Relaxed point defects in In7Te10 (R32)

Each is one defect in a periodic cell, named by the atoms that it adds and removes. Nearby atoms may have rearranged, and its site needn't be the most stable one. Unless it was free, the lattice is the bulk crystal's, which may come from another functional.

One interstitial K atom (In28KTe40, charge +1), relaxed in r2SCAN+rVV10:
69
Lattice="-7.4991 -12.9888 0 -14.9981 0 0 0 -8.6592 -12.6777" pbc="T T T"
Te -7.494 -13.068 -12.613
Te -8.996 -8.736 -12.647
In -14.799 -19.889 -11.504
Te -18.676 -18.735 -11.491
In -17.295 -16.243 -11.483
In -12.999 -15.889 -11.476
Te -14.329 -13.387 -11.453
Te -11.966 -19.977 -11.434
In -15.046 -8.802 -11.333
In -6.169 -17.454 -11.182
In -11.946 -11.855 -11.137
In -4.39 -9.84 -11.108
Te -8.182 -19.222 -10.233
Te -16.848 -10.664 -10.184
Te -12.475 -9.245 -10.225
Te -5.985 -15.108 -9.716
K -9.249 -16.026 -9.505
Te -6.332 -10.941 -9.51
Te -10.085 -12.74 -9.313
Te -12.557 -16.697 -8.771
Te -16.779 -15.41 -8.801
Te -8.307 -6.913 -8.841
In -19.294 -16.282 -7.888
In -6.34 -8.713 -7.906
In -12.019 -14.067 -7.832
In -15.114 -17.41 -7.68
Te -3.819 -7.375 -7.588
Te -11.934 -6.123 -7.551
Te -14.38 -12.566 -7.526
In -12.927 -10.115 -7.538
In -17.329 -9.786 -7.52
In -14.764 -6.224 -7.527
Te -7.569 -13.014 -6.407
Te -18.058 -12.163 -6.347
Te -10.562 -9.509 -6.272
Te -1.457 -4.425 -6.297
Te -15.033 -8.707 -6.244
Te -19.477 -15.648 -5.126
In -7.309 -15.529 -5.139
Te -11.363 -14.305 -5.067
In -9.848 -11.895 -5.104
In -5.454 -11.58 -5.146
Te -6.799 -9.083 -5.109
In -7.549 -4.377 -4.909
In -4.388 -7.563 -4.796
In -11.867 -5.512 -4.753
In -13.904 -13.004 -4.73
Te -4.946 -4.936 -3.914
Te -15.839 -14.857 -3.836
Te -9.318 -6.336 -3.842
Te -17.434 -8.693 -3.225
Te -13.822 -6.603 -3.17
Te -13.817 -10.798 -3.114
Te -19.952 -12.485 -2.488
Te -0.825 -2.564 -2.497
Te -9.312 -11.066 -2.433
In -19.295 -9.882 -1.608
In -13.847 -4.37 -1.578
In -11.856 -11.915 -1.546
In -7.532 -13.038 -1.426
Te -6.7 -8.347 -1.27
In -5.382 -5.821 -1.239
In -9.801 -5.445 -1.2
Te -11.312 -3.048 -1.225
In -7.301 -1.855 -1.182
Te -4.469 -1.776 -1.223
Te -15.017 -8.698 -0.091
Te -17.942 -5.247 -0.103
Te -10.599 -7.813 -0.031

One interstitial K atom (In28KTe40, charge -1), relaxed in r2SCAN+rVV10:
69
Lattice="-7.4991 -12.9888 0 -14.9981 0 0 0 -8.6592 -12.6777" pbc="T T T"
Te -7.418 -13.095 -12.656
Te -10.461 -16.462 -12.605
In -14.854 -19.882 -11.528
Te -12.009 -19.873 -11.504
In -17.394 -16.353 -11.483
In -12.911 -15.907 -11.453
Te -19.092 -18.517 -11.369
In -6.977 -16.682 -11.403
Te -14.245 -13.399 -11.413
In -14.952 -8.739 -11.297
In -4.336 -9.692 -11.195
In -11.801 -11.926 -11.088
Te -8.327 -19.258 -10.337
Te -16.863 -10.67 -10.238
Te -12.376 -9.306 -10.22
Te -6.539 -10.677 -9.831
K -4.346 -13.224 -9.53
Te -9.861 -13.045 -9.483
Te -8.301 -6.856 -8.864
Te -12.353 -16.761 -8.783
Te -16.733 -15.437 -8.82
Te -6.515 -15.695 -8.542
In -6.311 -8.685 -7.952
In -11.789 -14.138 -7.868
In -14.726 -5.858 -7.803
In -14.919 -17.4 -7.742
Te -3.778 -7.389 -7.656
In -19.053 -16.468 -7.642
Te -14.214 -12.647 -7.611
In -12.905 -10.114 -7.528
In -17.226 -9.758 -7.55
Te -11.89 -6.27 -7.473
Te -18.051 -12.137 -6.381
Te -14.969 -8.589 -6.397
Te -7.502 -12.93 -6.345
Te -10.482 -9.568 -6.33
Te -1.417 -4.74 -5.919
In -7.181 -15.621 -5.458
Te -6.756 -9.056 -5.208
Te -11.245 -14.312 -5.079
In -5.406 -11.549 -5.06
In -9.77 -11.88 -5.048
In -7.497 -4.389 -4.965
Te -19.358 -15.749 -4.885
In -13.782 -13.02 -4.807
In -4.318 -7.572 -4.838
In -11.895 -5.618 -4.704
Te -4.871 -4.91 -3.999
Te -15.742 -14.844 -3.918
Te -9.274 -6.326 -3.868
Te -13.763 -10.762 -3.252
Te -17.439 -8.785 -3.224
Te -13.697 -6.721 -2.984
Te -0.713 -2.606 -2.616
Te -19.921 -12.449 -2.437
Te -9.254 -11.116 -2.367
Te -6.722 -8.353 -1.837
In -11.867 -11.859 -1.606
In -13.805 -4.368 -1.558
In -19.359 -9.807 -1.5
In -7.491 -13.162 -1.396
In -5.407 -5.927 -1.392
Te -4.441 -1.724 -1.287
In -9.769 -5.473 -1.204
Te -11.248 -3.063 -1.188
In -7.296 -1.861 -1.21
Te -16.509 -12.922 -0.217
Te -3.055 -5.305 -0.053
Te -15.034 -8.654 -0.038
